Relaxed point defects in Ga7Se10 (C2)

Each is one defect in a periodic cell, named by the atoms that it adds and removes. Nearby atoms may have rearranged, and its site needn't be the most stable one. Unless it was free, the lattice is the bulk crystal's, which may come from another functional.

One Ga vacancy (Ga27Se40, charge +1), loosely relaxed in r2SCAN+rVV10:
67
Lattice="0 13.3524 0 -6.8844 6.6762 9.4844 6.9237 6.6762 9.8235" pbc="T T T"
Ga -0.738 9.604 1.322
Se -1.239 1.847 1.743
Se -1.126 11.612 2.596
Se -1.3 7.861 2.932
Ga 0.467 2.689 3.12
Ga -2.59 15.051 3.636
Se 1.668 13.972 4.091
Ga -1.102 9.86 4.39
Se 3.073 10.326 4.379
Se 0.135 4.333 4.771
Ga 0.972 9.835 5.54
Se -3.155 10.567 5.49
Se -1.573 14.031 5.579
Ga 2.86 15.033 5.928
Ga -4.151 8.392 6.038
Ga -3.341 4.804 6.468
Ga -0.363 16.094 6.45
Se -2.175 6.986 6.638
Ga 3.474 11.309 6.643
Se 1.185 7.924 7.098
Se 1.118 11.693 7.227
Ga -3.315 14.632 7.168
Ga 3.541 7.762 7.707
Se 1.51 15.564 7.766
Se -2.239 16.715 8.018
Se 4.565 9.937 8.285
Ga 0.688 9.769 8.645
Se -3.294 12.994 8.812
Se 5.174 16.187 8.949
Ga -2.036 7.351 9.105
Se -1.702 9.859 9.07
Ga 4.955 13.697 9.058
Se 3.469 19.48 9.378
Se 6.772 12.423 9.897
Se -3.915 19.623 10.014
Ga -5.12 13.693 10.13
Se 2.935 13.078 10.172
Se -5.255 16.167 10.189
Se 1.914 9.661 10.716
Se -0.396 19.732 10.721
Ga 1.916 20.581 10.738
Se -4.635 9.952 10.998
Se -1.256 11.617 11.078
Se 2.268 16.629 11.444
Se -1.162 14.599 11.685
Ga -3.729 21.153 11.754
Ga 3.32 14.426 12.024
Ga 0.076 9.997 12.419
Ga -3.339 11.254 12.526
Se -1.354 21.274 12.564
Se -4.607 13.322 12.665
Ga 0.539 15.725 12.969
Ga 3.414 18.04 13.01
Se 2.369 20.226 13.126
Ga -2.797 14.783 13.438
Se 1.876 13.871 13.921
Se 3.564 10.695 13.964
Se -0.136 17.415 14.444
Se -2.445 23.332 14.387
Ga 1.262 10.133 14.581
Se -1.804 13.79 15.416
Se -2.219 20.072 16.071
Se 1.299 21.426 16.09
Ga -0.541 15.877 16.206
Se 1.112 11.691 16.553
Se 1.232 15.243 17.602
Ga 0.651 23.005 17.789

One Ga vacancy (Ga27Se40, charge +3), loosely relaxed in r2SCAN+rVV10:
67
Lattice="0 13.3524 0 -6.8844 6.6762 9.4844 6.9237 6.6762 9.8235" pbc="T T T"
Se -1.153 2.156 1.965
Se -1.261 11.72 2.61
Se -1.553 7.892 2.742
Ga 0.583 2.578 3.464
Ga -2.565 14.854 3.718
Se 1.807 13.867 4.148
Ga -1.133 9.86 4.304
Ga 1.078 9.797 5.239
Se -3.189 10.416 5.455
Se -1.576 13.623 5.533
Se 0.397 17.195 5.585
Ga -4.175 8.172 5.847
Ga 2.941 14.981 5.951
Se -2.185 6.693 6.428
Ga 3.553 11.333 6.458
Ga -3.32 17.928 6.571
Se 1.388 7.821 6.718
Ga -0.651 15.395 6.692
Se 1.161 11.609 7.008
Ga 3.705 7.789 7.485
Se 1.6 15.359 7.979
Se 4.629 10.019 8.121
Se -3.642 14.183 8.237
Ga 0.782 9.59 8.264
Se -2.38 16.325 8.299
Se -1.62 9.51 8.79
Ga -1.801 7.033 8.905
Ga 5.02 13.85 8.869
Se 5.1 16.323 8.862
Se 4.029 6.426 9.351
Se 2.641 13.556 9.616
Se 0.068 19.129 9.68
Se 6.77 12.526 9.85
Se -3.804 19.674 9.964
Ga -5.343 13.98 10.332
Ga 1.993 20.377 10.403
Se 1.774 9.509 10.463
Se -5.462 16.396 10.451
Ga -0.607 9.556 10.976
Ga 5.914 16.441 11.135
Se -4.566 9.97 11.278
Se 2.21 16.884 11.319
Se -1.258 15.151 11.37
Ga 3.074 14.676 11.817
Ga -3.565 21.1 11.795
Se -0.935 11.597 12.227
Se -1.231 21.145 12.528
Se -4.577 13.462 12.632
Ga -3.316 11.362 12.722
Ga 0.403 16.025 12.784
Se 2.3 20.285 12.955
Ga 3.294 18.103 13.081
Ga -2.698 15 13.212
Se 1.669 13.949 13.636
Se -3.735 17.179 13.66
Ga -0.918 9.758 13.965
Se 3.411 10.433 14.106
Se -0.029 17.623 14.439
Se -2.951 10.509 15.049
Ga 1.259 23.26 14.997
Se -1.656 13.962 15.145
Se -2.085 20.141 15.939
Ga -0.405 15.987 16.102
Se 1.416 21.209 16.629
Se 1.214 11.695 16.781
Se 1.289 15.146 17.484
Ga 0.607 23.117 18.012

One Ga vacancy (Ga27Se40, charge -1), loosely relaxed in r2SCAN+rVV10:
67
Lattice="0 13.3524 0 -6.8844 6.6762 9.4844 6.9237 6.6762 9.8235" pbc="T T T"
Ga -0.712 9.569 1.353
Se -1.109 1.847 1.732
Se -1.084 11.589 2.61
Se -1.378 7.858 2.954
Ga 0.583 2.712 3.142
Ga -2.53 15.03 3.572
Se 1.72 13.977 4.096
Ga -1.123 9.846 4.436
Se 3.002 10.45 4.449
Se 0.133 4.322 4.8
Se -3.215 10.546 5.447
Ga 0.939 9.868 5.596
Se -1.57 14.003 5.551
Ga -4.226 8.341 5.96
Ga 2.869 15.075 5.963
Ga -3.406 4.697 6.334
Se -2.285 6.84 6.432
Ga -0.369 16.06 6.445
Se 4.63 13.404 6.649
Ga 3.404 11.348 6.723
Se 1.21 7.892 7.027
Ga -3.251 14.513 7.24
Se 1.051 11.662 7.328
Ga 3.55 7.771 7.623
Se 1.437 15.443 7.8
Se -2.276 16.706 7.947
Se 4.539 9.93 8.296
Ga 0.484 9.667 8.643
Se -1.856 9.633 8.792
Ga -2.164 7.307 8.884
Se -3.026 13.045 9.022
Se 5.207 16.147 8.98
Ga 5.018 13.661 9.108
Se 3.514 19.474 9.302
Se -3.987 19.637 9.972
Se 3.013 13.033 10.223
Ga -4.98 13.659 10.209
Se -5.235 16.145 10.219
Se -0.417 19.665 10.584
Ga 1.917 20.537 10.646
Se 1.766 9.577 10.681
Se -4.477 10.032 11.119
Se 2.273 16.709 11.391
Se -1.348 15.441 11.532
Ga -3.681 21.158 11.72
Se -0.977 11.878 11.822
Ga 3.223 14.486 12.023
Se -1.304 21.001 12.442
Ga -0.042 9.83 12.484
Ga -3.107 11.324 12.684
Se -4.553 13.376 12.708
Ga 0.421 16.04 12.935
Ga 3.448 18.038 12.98
Se 2.418 20.221 13.036
Ga -2.797 14.976 13.319
Se 1.665 13.995 13.822
Se 3.476 10.582 13.873
Se -0.017 17.629 14.615
Ga 1.213 23.179 14.564
Se -2.468 23.384 14.641
Se -1.779 13.948 15.29
Ga -0.522 15.967 16.219
Se 1.366 21.235 16.205
Se 1.068 11.528 16.468
Se 1.213 15.177 17.586
Ga 0.683 22.907 17.807
Se 0.044 19.098 19.285

One Ga vacancy (Ga27Se40, charge -3), relaxed in r2SCAN+rVV10:
67
Lattice="0 13.3524 0 -6.8844 6.6762 9.4844 6.9237 6.6762 9.8235" pbc="T T T"
Se -0.023 5.748 0.047
Ga -0.706 9.575 1.379
Se -1.169 1.895 1.771
Se -1.061 11.611 2.607
Se -1.361 7.863 2.968
Ga 0.539 2.699 3.184
Se 2.266 6.856 3.228
Se 1.694 14.025 4.146
Ga -1.062 9.865 4.44
Se 0.008 4.324 4.82
Se -3.16 10.545 5.436
Ga 1.053 9.866 5.517
Se -1.654 14.006 5.516
Ga -4.154 8.323 5.983
Ga 2.795 15.099 6.028
Ga -3.446 4.712 6.32
Se -2.306 6.804 6.453
Ga -0.45 16.059 6.469
Se 4.636 13.493 6.646
Ga 3.44 11.404 6.652
Se 1.354 7.88 6.867
Se 1.093 11.64 7.261
Ga -3.271 14.483 7.27
Ga 3.668 7.808 7.554
Se 1.31 15.355 7.848
Se -2.354 16.683 7.953
Se 4.611 10.016 8.211
Ga 0.589 9.597 8.596
Se -1.749 9.492 8.712
Se 5.215 16.142 9.011
Ga -1.821 7.136 9.091
Se -3.035 13.005 9.054
Ga 5.002 13.659 9.115
Se 3.892 19.585 9.25
Se 0.066 19.094 9.538
Se -3.885 19.687 9.993
Ga -4.994 13.675 10.211
Se -5.225 16.16 10.243
Se 3.022 12.988 10.252
Ga 1.901 20.412 10.336
Se 1.838 9.422 10.555
Se -4.507 10.031 11.201
Se 2.351 16.696 11.352
Se -1.275 15.398 11.457
Ga -3.558 21.14 11.818
Ga 3.245 14.482 12.026
Se -1.061 11.706 12.063
Se -1.348 20.959 12.54
Ga -3.29 11.455 12.728
Ga 0.471 16.072 12.867
Se 2.342 20.182 12.874
Ga 3.455 18.07 12.976
Ga -2.736 15.043 13.26
Ga -0.934 9.749 13.417
Ga 4.241 21.687 13.356
Se 1.682 14.038 13.821
Se -3.802 17.225 13.832
Se 3.247 10.541 13.856
Se 0.032 17.696 14.514
Ga 1.066 23.19 14.724
Se -2.863 10.452 14.955
Se -1.663 14.042 15.199
Ga -0.452 16.066 16.155
Se 1.349 21.189 16.304
Se 1.056 11.59 16.617
Se 1.253 15.283 17.563
Ga 0.699 22.92 17.85

One Ga vacancy (Ga27Se40, charge +2, atomic moments summing to 0.6 μB), loosely relaxed in r2SCAN+rVV10:
67
Lattice="0 13.3524 0 -6.8844 6.6762 9.4844 6.9237 6.6762 9.8235" pbc="T T T"
Ga -0.927 9.732 1.311
Se -1.121 2.175 1.949
Se -1.222 11.712 2.593
Se -1.595 7.909 2.76
Ga 0.62 2.58 3.444
Ga -2.537 14.925 3.718
Se 1.819 13.862 4.138
Ga -1.177 9.863 4.306
Ga 1.035 9.788 5.235
Se -3.221 10.492 5.443
Se 0.482 3.857 5.537
Se -1.606 13.727 5.563
Ga -4.198 8.244 5.828
Ga 2.915 14.979 5.968
Se -2.21 6.813 6.39
Ga 3.513 11.332 6.437
Ga -3.241 4.633 6.591
Se 1.356 7.818 6.717
Ga -0.763 15.563 6.714
Se 1.126 11.617 6.994
Ga 3.679 7.783 7.458
Se 1.585 15.399 7.965
Se 4.585 10.009 8.098
Ga 0.765 9.601 8.257
Se -3.756 13.737 8.341
Se -2.242 16.616 8.292
Se -1.624 9.546 8.828
Ga -1.808 7.061 8.875
Ga 4.978 13.841 8.881
Se 5.176 16.302 8.861
Se 4.032 6.421 9.319
Se 2.578 13.608 9.595
Se 0.081 19.179 9.66
Se 6.557 12.451 9.986
Se -3.785 19.673 9.97
Ga -5.338 13.773 10.243
Se 1.791 9.54 10.44
Ga 2.015 20.409 10.384
Se -5.4 16.229 10.454
Ga -0.581 9.564 11.001
Se -4.501 9.966 11.279
Se -1.28 15.186 11.344
Se 2.191 16.932 11.315
Ga 3.049 14.72 11.789
Ga -3.532 21.093 11.804
Se -0.88 11.582 12.286
Se -1.197 21.136 12.535
Se -4.585 13.399 12.624
Ga -3.272 11.351 12.758
Ga 0.374 16.053 12.772
Se 2.339 20.331 12.923
Ga 3.323 18.15 13.045
Ga -2.736 14.973 13.168
Se 1.654 13.997 13.625
Se -3.78 17.154 13.647
Ga -0.848 9.718 14.019
Se 3.398 10.473 14.112
Se -0.055 17.644 14.439
Se -2.905 10.473 15.061
Se -1.679 13.971 15.117
Ga 1.326 23.165 15.09
Se -2.122 20.123 15.948
Ga -0.443 15.996 16.084
Se 1.412 21.043 16.684
Se 1.256 11.644 16.815
Se 1.25 15.143 17.463
Ga 0.717 23.014 18.016

One Ga vacancy (Ga27Se40, charge -2, atomic moments summing to 0.6 μB), relaxed in r2SCAN+rVV10:
67
Lattice="0 13.3524 0 -6.8844 6.6762 9.4844 6.9237 6.6762 9.8235" pbc="T T T"
Se -0.008 5.751 0.011
Ga -0.703 9.571 1.361
Se -1.098 1.855 1.743
Se -1.06 11.585 2.633
Se -1.37 7.86 2.961
Ga 0.596 2.702 3.16
Se 1.763 14.038 4.145
Se 3 10.496 4.429
Ga -1.104 9.836 4.453
Se 0.08 4.32 4.806
Se -3.197 10.54 5.456
Se -1.605 13.991 5.516
Ga 0.967 9.857 5.605
Ga -4.213 8.331 5.981
Ga 2.847 15.189 6.016
Ga -3.441 4.679 6.307
Se -2.318 6.81 6.445
Ga -0.419 16.056 6.447
Ga 3.402 11.394 6.71
Se 4.612 13.46 6.654
Se 1.252 7.881 7.025
Ga -3.287 14.499 7.204
Se 1.045 11.659 7.328
Ga 3.598 7.814 7.597
Se 1.343 15.402 7.838
Se -2.335 16.683 7.936
Se 4.554 9.994 8.284
Ga 0.491 9.654 8.646
Se -1.841 9.565 8.767
Ga -2.009 7.206 8.942
Se -3.045 13.039 8.994
Se 5.204 16.152 8.997
Ga 5.011 13.665 9.109
Se 3.72 19.576 9.302
Se -3.948 19.667 9.986
Se -0.222 19.314 10.098
Se 3.018 13.013 10.241
Ga -4.978 13.661 10.215
Se -5.234 16.148 10.196
Ga 1.879 20.453 10.509
Se 1.704 9.503 10.703
Se -4.429 10.03 11.197
Se 2.304 16.707 11.387
Se -1.329 15.428 11.515
Ga -3.565 21.145 11.778
Se -1.001 11.812 11.861
Ga 3.228 14.487 12.029
Ga -0.191 9.709 12.533
Se -1.302 20.908 12.529
Se -4.558 13.424 12.709
Ga -3.131 11.346 12.783
Ga 0.433 16.065 12.919
Ga 3.459 18.048 12.993
Se 2.388 20.2 12.961
Ga -2.789 15.015 13.308
Ga 4.345 21.696 13.36
Se 3.417 10.573 13.835
Se 1.661 14.019 13.825
Se -0.004 17.67 14.587
Ga 1.161 23.165 14.553
Se -2.655 10.369 14.924
Se -1.731 14.012 15.263
Ga -0.505 16.029 16.212
Se 1.326 21.208 16.204
Se 1.036 11.534 16.458
Se 1.215 15.217 17.591
Ga 0.676 22.908 17.79

One Se vacancy (Ga28Se39, charge +2), loosely relaxed in r2SCAN+rVV10:
67
Lattice="0 13.3524 0 -6.8844 6.6762 9.4844 6.9237 6.6762 9.8235" pbc="T T T"
Ga -0.738 9.499 1.366
Se -1.09 11.573 2.551
Se -1.352 7.781 2.918
Ga 0.443 2.73 3.116
Se 2.336 6.875 3.333
Se 1.603 13.966 3.956
Ga -1.056 9.82 4.352
Se 0.091 4.302 4.867
Ga 1.088 9.835 5.37
Se -3.142 10.492 5.38
Se 3.755 3.856 5.535
Se -1.593 13.996 5.514
Ga 2.695 15.017 5.787
Ga -4.179 8.301 5.942
Ga -3.39 4.682 6.395
Se -2.247 6.804 6.381
Ga -0.437 16.038 6.473
Ga 3.47 11.379 6.588
Se 1.43 7.817 6.779
Se 1.099 11.631 7.145
Ga -3.196 14.475 7.265
Ga 3.729 7.839 7.603
Se -5.612 8.645 7.754
Se 1.42 15.135 7.791
Se -2.251 16.642 8.021
Se 4.639 10.083 8.209
Ga 0.754 9.56 8.319
Ga 3.858 14.337 8.658
Se -1.644 9.457 8.781
Ga -1.837 6.982 8.894
Se -3.184 12.852 8.974
Se 5.225 16.346 8.97
Se 3.914 19.697 9.362
Se 0.023 19.06 9.656
Se -3.876 19.699 9.915
Se 3.204 12.862 10.295
Se -5.182 16.315 10.335
Ga 1.89 20.331 10.407
Se 1.696 9.451 10.532
Ga -3.849 14.29 10.63
Ga -0.702 9.574 10.997
Se -4.577 10.09 11.103
Se 2.3 16.638 11.296
Se -1.392 15.179 11.508
Se 5.645 8.655 11.551
Ga -3.683 21.188 11.685
Ga 3.234 14.461 12.03
Se -1.045 11.631 12.198
Se -1.392 21.186 12.537
Ga -3.421 11.385 12.736
Ga 0.475 16.024 12.834
Ga 3.444 18.03 12.919
Se 2.302 20.15 12.924
Ga 4.222 21.657 13.368
Ga -2.658 15.032 13.51
Se 1.645 13.987 13.791
Se -3.73 17.215 13.784
Se 3.181 10.499 13.934
Ga -1.05 9.837 13.966
Se -0.048 17.651 14.433
Ga 1.099 23.185 14.978
Se -1.562 13.96 15.332
Se -2.297 20.224 15.971
Ga -0.4 16.077 16.179
Se 1.386 21.13 16.392
Se 1.152 11.591 16.786
Ga 0.776 22.85 17.942

One Se vacancy (Ga28Se39, charge +4), loosely relaxed in r2SCAN+rVV10:
67
Lattice="0 13.3524 0 -6.8844 6.6762 9.4844 6.9237 6.6762 9.8235" pbc="T T T"
Ga -0.75 9.505 1.37
Se -1.079 11.529 2.646
Ga 0.493 2.388 2.878
Se -1.351 7.743 2.872
Se 2.311 6.875 3.324
Se 1.599 13.779 3.797
Se -0.255 4.039 4.379
Ga -1 9.7 4.405
Se 3.54 3.83 5.42
Ga 1.169 9.752 5.424
Se -3.073 10.423 5.442
Se -1.711 13.917 5.467
Ga 2.582 14.958 5.679
Ga -4.111 8.239 5.936
Se -2.159 6.736 6.329
Ga -0.531 15.975 6.289
Ga -3.452 4.7 6.404
Ga 3.511 11.451 6.547
Se 1.67 7.824 6.975
Se 1.142 11.624 7.139
Ga -3.264 14.453 7.286
Se 1.284 15.154 7.643
Ga 3.941 8.133 7.781
Se -5.518 8.585 7.778
Se -2.248 16.624 7.923
Se 4.825 10.344 8.205
Ga 0.824 9.605 8.389
Ga 3.867 14.441 8.609
Se -1.578 9.406 8.745
Ga -1.629 6.93 8.829
Se -3.177 12.866 9.016
Se 5.187 16.463 8.981
Se 0.335 19.074 9.588
Se -3.618 19.516 9.859
Se 4.381 6.97 9.959
Se 3.078 12.969 10.182
Se -5.195 16.37 10.364
Ga -3.826 14.361 10.641
Ga 1.902 20.487 10.637
Se 1.673 9.573 10.65
Se -4.613 9.945 10.947
Ga -0.755 9.581 11.002
Se 2.326 16.67 11.324
Se 5.195 8.783 11.418
Se -1.361 15.071 11.578
Ga -3.603 21.066 11.575
Ga 3.233 14.471 12.005
Se -1.165 11.623 12.168
Se -1.384 21.174 12.542
Ga -3.554 11.346 12.616
Ga 0.488 16.033 12.839
Ga 3.46 17.972 13.011
Se 2.188 20.066 13.051
Ga 3.969 21.646 13.508
Ga -2.624 14.925 13.585
Se 1.669 13.98 13.782
Se -3.666 17.141 13.811
Se 3.013 10.486 13.948
Ga -1.191 9.864 13.97
Se -0.002 17.666 14.441
Ga 0.928 23.234 15.052
Se -1.519 13.972 15.497
Se -2.334 20.331 15.898
Ga -0.253 16.119 16.199
Se 1.305 21.164 16.437
Se 1.118 11.644 16.828
Ga 0.758 22.904 17.985

One Se vacancy (Ga28Se39, charge -2), relaxed in r2SCAN+rVV10:
67
Lattice="0 13.3524 0 -6.8844 6.6762 9.4844 6.9237 6.6762 9.8235" pbc="T T T"
Ga -0.719 9.621 1.364
Se -1.071 1.976 1.654
Se -1.101 11.677 2.596
Se -1.43 7.891 2.963
Ga 0.571 2.732 3.155
Se 1.721 14.021 4.138
Ga -1.116 9.894 4.354
Se 0.122 4.319 4.828
Ga 1.059 9.882 5.309
Se -3.16 10.61 5.444
Se -1.731 14.092 5.382
Se 3.984 17.099 5.66
Ga -4.196 8.414 5.959
Ga 2.718 15.031 6.128
Ga -3.484 4.823 6.234
Se -2.272 6.942 6.412
Ga -0.549 16.028 6.418
Ga 3.48 11.404 6.573
Se 1.36 7.839 6.704
Se 4.615 13.522 6.678
Ga -3.742 14.758 6.853
Se 1.085 11.643 7.133
Ga 3.675 7.806 7.472
Se -2.41 16.755 7.824
Se 1.167 15.275 7.857
Se 4.563 10.016 8.187
Ga 0.721 9.564 8.287
Se -3.357 13.167 8.608
Ga -1.882 6.982 8.915
Se -1.63 9.485 8.93
Se 5.047 16.199 9.121
Ga 4.916 13.769 9.196
Se 3.919 19.648 9.223
Se 0.043 19.073 9.537
Se 6.764 12.49 9.975
Se -3.864 19.655 10.02
Ga -5.095 13.808 10.074
Se 2.91 13.017 10.249
Ga 1.925 20.3 10.335
Se 1.762 9.424 10.447
Se -5.234 16.2 10.593
Ga -0.59 9.502 11.125
Se -4.354 10.019 11.222
Se -1.22 15.315 11.423
Se 2.315 16.759 11.377
Ga -3.572 21.1 11.836
Ga 3.197 14.517 12.01
Se -0.796 11.483 12.455
Se -4.451 13.409 12.638
Se -1.262 21.062 12.6
Se 2.36 20.278 12.822
Ga -3.222 11.341 12.882
Ga 0.459 16.108 12.862
Ga 3.452 18.144 12.968
Ga -2.702 15.013 13.206
Ga 4.312 21.859 13.246
Se 3.163 10.626 13.735
Se 1.661 14.09 13.836
Se -3.738 17.223 13.77
Ga -0.742 22.931 14.244
Se -0.017 17.721 14.526
Se -1.629 14.039 15.176
Ga 1.51 22.728 15.235
Ga -0.446 16.075 16.166
Se 1.121 24.842 16.65
Se 1.251 15.305 17.585
Ga 0.753 22.514 17.899

One Se vacancy (Ga28Se39, charge -4), relaxed in r2SCAN+rVV10:
67
Lattice="0 13.3524 0 -6.8844 6.6762 9.4844 6.9237 6.6762 9.8235" pbc="T T T"
Ga -0.672 9.705 1.671
Se -1.228 1.741 1.805
Se -1.375 7.404 2.962
Ga 0.484 2.688 3.113
Se 2.104 7.304 3.152
Ga -1.017 9.526 4.093
Se 1.776 14.114 4.215
Se -0.027 4.29 4.797
Ga 1.147 9.784 5.061
Se -2.86 10.424 5.306
Se -1.739 13.992 5.494
Ga -4.088 8.413 5.877
Ga 2.844 15.045 6.232
Se 4.315 16.929 6.218
Ga -3.514 4.715 6.386
Ga -0.497 16.003 6.437
Se -2.296 6.778 6.483
Se 1.371 7.818 6.635
Ga 3.442 11.347 6.622
Se 4.628 13.41 6.714
Se 1.032 11.589 6.966
Ga -3.295 14.463 7.311
Ga 3.657 7.735 7.472
Se 1.19 15.277 7.901
Se -2.363 16.677 7.958
Ga 0.633 9.548 8.157
Se 4.58 9.922 8.179
Se -1.727 9.461 8.781
Ga -1.917 6.981 8.96
Se -3.022 13.04 9.126
Ga 5.037 13.657 9.215
Se 5.21 16.125 9.254
Se 3.813 19.622 9.288
Se -6.787 12.455 9.365
Se 0.043 19.127 9.555
Se -3.879 19.66 10.094
Se 3.018 12.935 10.212
Ga -5.01 13.816 10.209
Se -5.211 16.265 10.159
Se 1.649 9.519 10.328
Ga 1.853 20.41 10.449
Ga -0.73 9.699 10.987
Se -4.631 10.068 11.115
Se -1.105 15.339 11.434
Se 2.513 16.675 11.423
Ga -3.688 21.306 11.773
Ga 3.3 14.432 12.019
Se -1.163 11.653 12.209
Se -1.374 21.235 12.501
Ga 4.158 18.412 12.663
Ga 0.638 16.108 12.84
Se 2.071 20.402 12.894
Ga -2.689 15.075 13.131
Ga 4.097 21.652 13.341
Ga -3.91 11.506 13.426
Se 1.706 14.012 13.823
Se -3.608 17.303 13.771
Ga -1.064 9.907 13.901
Se 3.276 10.587 13.887
Se 0.049 17.683 14.51
Ga 1.15 23.133 14.734
Se -1.683 13.985 15.119
Ga -0.448 16.005 16.084
Se 1.324 21.233 16.356
Se 1.013 11.642 16.597
Se 1.315 15.346 17.487
Ga 0.59 23.003 17.879

One Se vacancy (Ga28Se39, charge +1, atomic moments summing to 0.7 μB), loosely relaxed in r2SCAN+rVV10:
67
Lattice="0 13.3524 0 -6.8844 6.6762 9.4844 6.9237 6.6762 9.8235" pbc="T T T"
Ga -0.687 9.521 1.372
Se -1.083 11.594 2.579
Se -1.307 7.811 2.959
Ga 0.428 2.73 3.103
Se 1.607 13.997 3.991
Ga -1.065 9.849 4.373
Se 0.027 4.301 4.827
Ga 1.074 9.885 5.389
Se -3.159 10.493 5.402
Se 3.766 3.89 5.532
Se -1.632 13.953 5.455
Ga 2.707 15.05 5.832
Ga -4.165 8.292 5.976
Ga -3.409 4.663 6.396
Se -2.245 6.781 6.414
Ga -0.477 15.994 6.425
Se 4.581 13.562 6.531
Ga 3.467 11.415 6.594
Se 1.425 7.838 6.759
Se 1.099 11.66 7.194
Ga -3.234 14.412 7.218
Ga 3.727 7.841 7.572
Se -5.619 8.638 7.774
Se 1.416 15.295 7.808
Se -2.299 16.583 7.994
Se 4.625 10.081 8.201
Ga 0.75 9.563 8.318
Ga 3.73 14.336 8.716
Se -1.646 9.432 8.781
Ga -1.841 6.956 8.915
Se -3.226 12.754 8.881
Se 5.244 16.288 9.007
Se 3.894 19.672 9.312
Se 0.01 19.027 9.665
Se -3.874 19.681 9.954
Se -5.162 16.257 10.314
Se 3.266 12.782 10.389
Ga 1.88 20.303 10.379
Se 1.693 9.426 10.524
Ga -3.649 14.288 10.579
Ga -0.702 9.578 10.994
Se -4.574 10.09 11.113
Se 2.35 16.597 11.317
Se 5.648 8.632 11.522
Se -1.412 15.375 11.478
Ga -3.686 21.192 11.708
Ga 3.289 14.423 12.069
Se -1.045 11.655 12.161
Se -1.392 21.208 12.55
Ga -3.424 11.412 12.736
Se -4.517 13.566 12.772
Ga 0.525 15.971 12.871
Ga 3.458 18.026 12.922
Se 2.29 20.135 12.887
Ga 4.206 21.646 13.331
Ga -2.671 15.08 13.472
Se 1.7 13.951 13.837
Se -3.756 17.256 13.797
Se 3.176 10.485 13.92
Ga -1.048 9.88 13.955
Se -0.032 17.645 14.441
Ga 1.094 23.189 14.972
Se -1.561 13.996 15.292
Ga -0.395 16.088 16.188
Se 1.344 21.135 16.362
Se 1.145 11.587 16.773
Ga 0.764 22.846 17.958

One Se vacancy (Ga28Se39, charge -1, atomic moments summing to 0.6 μB), relaxed in r2SCAN+rVV10:
67
Lattice="0 13.3524 0 -6.8844 6.6762 9.4844 6.9237 6.6762 9.8235" pbc="T T T"
Ga -0.716 9.621 1.365
Se -1.117 1.993 1.689
Se -1.084 11.673 2.586
Se -1.392 7.879 2.932
Ga 0.546 2.735 3.176
Se 1.693 14.016 4.143
Ga -1.101 9.884 4.352
Se 0.074 4.325 4.844
Ga 1.071 9.86 5.313
Se -3.142 10.608 5.437
Se -1.796 14.093 5.437
Se 3.933 17.119 5.659
Ga -4.187 8.416 5.938
Ga 2.694 15.027 6.127
Ga -3.464 4.823 6.277
Se -2.271 6.933 6.417
Ga -0.559 16.032 6.442
Ga 3.476 11.39 6.552
Se 4.607 13.515 6.642
Se 1.359 7.827 6.713
Ga -3.742 14.758 6.946
Se 1.087 11.635 7.115
Ga 3.68 7.796 7.467
Se 1.155 15.26 7.869
Se -2.418 16.758 7.878
Se 4.57 10.012 8.166
Ga 0.726 9.563 8.289
Se -3.319 13.142 8.653
Ga -1.87 6.995 8.93
Se -1.631 9.491 8.925
Se 5.223 16.173 9.011
Ga 4.967 13.722 9.143
Se 3.918 19.645 9.229
Se 0.038 19.069 9.563
Se 6.818 12.451 9.9
Se -3.861 19.67 10.028
Ga -5.055 13.72 10.133
Se 2.946 13.049 10.206
Ga 1.923 20.304 10.336
Se 1.762 9.429 10.454
Se -5.215 16.171 10.473
Ga -0.593 9.507 11.118
Se -4.394 10.025 11.218
Se 2.347 16.754 11.346
Se -1.204 15.292 11.409
Ga -3.595 21.114 11.846
Ga 3.224 14.516 11.996
Se -0.819 11.484 12.462
Se -1.276 21.073 12.605
Se -4.473 13.427 12.653
Ga 0.479 16.095 12.836
Se 2.345 20.258 12.834
Ga -3.25 11.34 12.868
Ga 3.456 18.131 12.963
Ga -2.683 15.019 13.2
Ga 4.275 21.83 13.273
Se -3.743 17.217 13.741
Se 3.081 10.57 13.824
Se 1.684 14.076 13.813
Ga -0.819 22.939 14.233
Se -0.002 17.708 14.497
Se -1.628 14.027 15.164
Ga 1.405 22.724 15.282
Ga -0.441 16.07 16.145
Se 1.104 11.595 16.695
Se 1.257 15.296 17.563
Ga 0.839 22.832 17.947

One interstitial Ga atom (Ga29Se40, charge +1), relaxed in r2SCAN+rVV10:
69
Lattice="0 13.3524 0 -6.8844 6.6762 9.4844 6.9237 6.6762 9.8235" pbc="T T T"
Se -0.024 5.769 0.183
Ga -0.686 9.583 1.399
Se -1.197 1.91 1.813
Se -1.019 11.623 2.621
Se -1.31 7.802 2.926
Ga 0.495 2.695 3.232
Se 1.715 14.003 4.177
Ga -1.003 9.799 4.369
Se 0.049 4.329 4.876
Ga 1.146 9.822 5.367
Se -3.057 10.51 5.452
Se 3.797 3.87 5.627
Se -1.609 14.01 5.566
Ga -4.109 8.321 5.947
Ga 2.763 15.016 6.127
Ga -3.343 4.71 6.423
Se -2.205 6.834 6.473
Ga -0.379 16.053 6.526
Ga 3.526 11.373 6.583
Se 1.409 7.8 6.791
Se 1.146 11.62 7.147
Ga -3.168 14.536 7.336
Ga 3.716 7.757 7.543
Ga -5.207 11.585 7.495
Se -5.616 8.633 7.755
Se 1.31 15.259 7.942
Se -2.246 16.691 8.058
Se 4.635 9.99 8.188
Ga 0.784 9.559 8.339
Se -1.611 9.456 8.858
Ga -1.824 6.978 8.992
Se 5.279 16.16 9.008
Se -3.062 12.941 9.091
Ga 5.02 13.69 9.093
Se 3.949 19.654 9.338
Se 0.048 19.068 9.729
Se -3.853 19.688 10.046
Se 3.057 12.982 10.212
Ga -4.964 13.716 10.322
Se -5.164 16.166 10.361
Ga 1.946 20.323 10.426
Se 1.746 9.453 10.544
Ga -0.645 9.583 11.062
Se -4.518 10.018 11.204
Se -1.187 15.239 11.435
Se 2.41 16.689 11.366
Ga -3.616 21.138 11.857
Ga 3.292 14.455 12.012
Se -1.034 11.649 12.233
Se -1.303 21.205 12.629
Ga -3.412 11.387 12.812
Se -4.558 13.517 12.782
Ga 0.53 16.021 12.833
Se 2.349 20.178 12.943
Ga 3.515 18.069 12.981
Ga -2.636 15.018 13.259
Ga 4.25 21.696 13.434
Se 1.74 13.997 13.831
Se -3.686 17.202 13.773
Se 3.238 10.569 13.943
Ga -1.029 9.884 14.031
Se 0.01 17.627 14.489
Ga 1.139 23.326 14.986
Se -1.606 13.95 15.213
Ga -0.455 15.973 16.115
Se -2.197 20.174 16.103
Se 1.438 21.273 16.388
Se 1.196 11.693 16.828
Ga 0.787 22.972 17.978
